Relaxed structures: Ir(001) on ZnO(10−10) (wurtzite structure)

The metal film is strained to fit the substrate, and the learned potential PET-MAD placed it. DFT then relaxed the substrate's upper half and the film's two nearest planes, with the rest of the film rigid.

The substrate's slab alone (18 O and 18 Zn atoms), relaxed in r2SCAN+rVV10:
36
Lattice="3.2252 5.1955 0 -6.4503 5.1955 0 0 0 25.4289" pbc="T T F"
O 0 1.986 5.5
O -3.225 7.181 5.5
O 0 7.181 5.5
Zn -0.003 0.167 5.77
Zn -3.228 5.362 5.77
Zn -0.003 5.362 5.77
Zn -1.612 2.583 6.318
Zn -4.837 7.779 6.318
Zn -1.612 7.779 6.318
O -4.84 4.55 6.381
O -1.615 4.55 6.381
O 1.61 4.55 6.381
O -1.613 1.973 8.28
Zn -4.838 5.197 8.28
Zn -1.613 5.197 8.28
Zn 1.613 5.197 8.28
O -4.838 7.169 8.28
O -1.613 7.169 8.28
Zn -3.226 2.618 9.129
Zn -0.001 2.618 9.129
Zn -3.226 7.813 9.129
O -3.226 4.583 9.18
O -0.001 4.583 9.18
O -3.226 9.779 9.18
O 0 1.987 11.044
O -3.225 7.182 11.044
O 0 7.182 11.044
Zn -0.001 0.02 11.136
Zn -3.226 5.216 11.136
Zn -0.001 5.216 11.136
Zn -1.612 2.797 11.659
Zn 1.613 2.797 11.659
Zn -1.612 7.993 11.659
O -4.839 4.617 11.955
O -1.613 4.617 11.955
O 1.612 4.617 11.955

The strained film alone (28 Ir atoms), relaxed in r2SCAN+rVV10:
28
Lattice="3.2252 5.1955 0 -6.4503 5.1955 0 0 0 25.4289" pbc="T T F"
Ir 0.43 1.108 14.297
Ir -0.952 3.334 14.297
Ir -4.638 4.076 14.297
Ir 1.352 4.819 14.297
Ir -2.334 5.561 14.297
Ir -0.03 7.045 14.297
Ir -3.716 7.787 14.297
Ir -1.412 1.479 16.146
Ir 0.892 2.963 16.147
Ir -2.794 3.706 16.147
Ir -0.49 5.19 16.146
Ir -4.176 5.932 16.147
Ir -1.872 7.417 16.146
Ir -3.255 9.643 16.147
Ir 0.431 1.108 18.101
Ir -0.951 3.335 18.101
Ir -4.637 4.077 18.101
Ir 1.353 4.82 18.101
Ir -2.333 5.562 18.101
Ir -0.029 7.046 18.101
Ir -3.715 7.788 18.101
Ir -1.412 1.48 20.018
Ir 0.892 2.964 20.018
Ir -2.794 3.706 20.018
Ir -0.49 5.191 20.018
Ir -4.176 5.933 20.018
Ir -1.872 7.417 20.018
Ir -3.255 9.644 20.018
